Orthorhombic Fr4CuBr3 from first principles

This crystal was derived from Fr4AuBr3 (Cmmm; itself a constructed crystal) by replacing Au by Cu.

HSE06: hybrid DFT, gave the structure
r2SCAN: meta-GGA DFT, relaxed for itself
PET-MAD-S 1.6: machine-learned potential, relaxed for itself
PBEsol: plane-wave DFT, relaxed for itself

Computing times, on virtual CPUs of a shared AMD EPYC server
Method | k-points | One run
HSE06 | 3×3×5 | 2.2 min on 4 CPUs
PBEsol | 3×3×5 | 34 s on 1 CPU
r2SCAN | 3×3×5 | 59 s on 1 CPU
PET-MAD-S 1.6 | n/a | under 1 s on 1 CPU
One run is the wall time to compute the 8-atom cell from scratch, at fixed geometry with those k-points, plus any analysis of its bands, orbitals and charges, which differs between methods.

The formation energy's elemental references include the Br2 molecule.

{"space_group": "Cmmm (No. 65)", "abc_angstrom": [10.685, 15.067, 5.32], "angles": [90, 90, 90], "sites": [["Br", "2d", 0, 0, 0.5], ["Br", "4e", 0.25, 0.25, 0], ["Cu", "2c", 0, 0.5, 0.5], ["Fr", "4g", 0.2456, 0, 0], ["Fr", "4j", 0, 0.2488, 0.5]]}

Property | Method and value
Band gap (eV) | HSE06 gives 2.46, r2SCAN gives 2.40, PBEsol gives 2.11
Formation energy (eV/atom) | HSE06 gives −1.292, r2SCAN gives −1.369, PET-MAD-S 1.6 gives −1.328, PBEsol gives −1.175
Volume per atom (Å³) | HSE06 gives 53.53, r2SCAN gives 52.07, PET-MAD-S 1.6 gives 48.92, PBEsol gives 48.91
Bulk modulus (GPa) | PET-MAD-S 1.6 gives 11, PBEsol gives 11
Harmonic-mean electron mass (m_e) | r2SCAN gives 0.551, PBEsol gives 0.516
Harmonic-mean hole mass (m_e) | PBEsol gives 1.41
Long-wavelength refractive index | PBEsol gives 1.81
Shear modulus (GPa) | PET-MAD-S 1.6 gives 4, PBEsol gives 5

In HSE06 the gap is indirect.

At 0 K, HSE06 finds no imaginary vibration at the zone centre, though PBEsol finds a vibration that is very soft or unstable.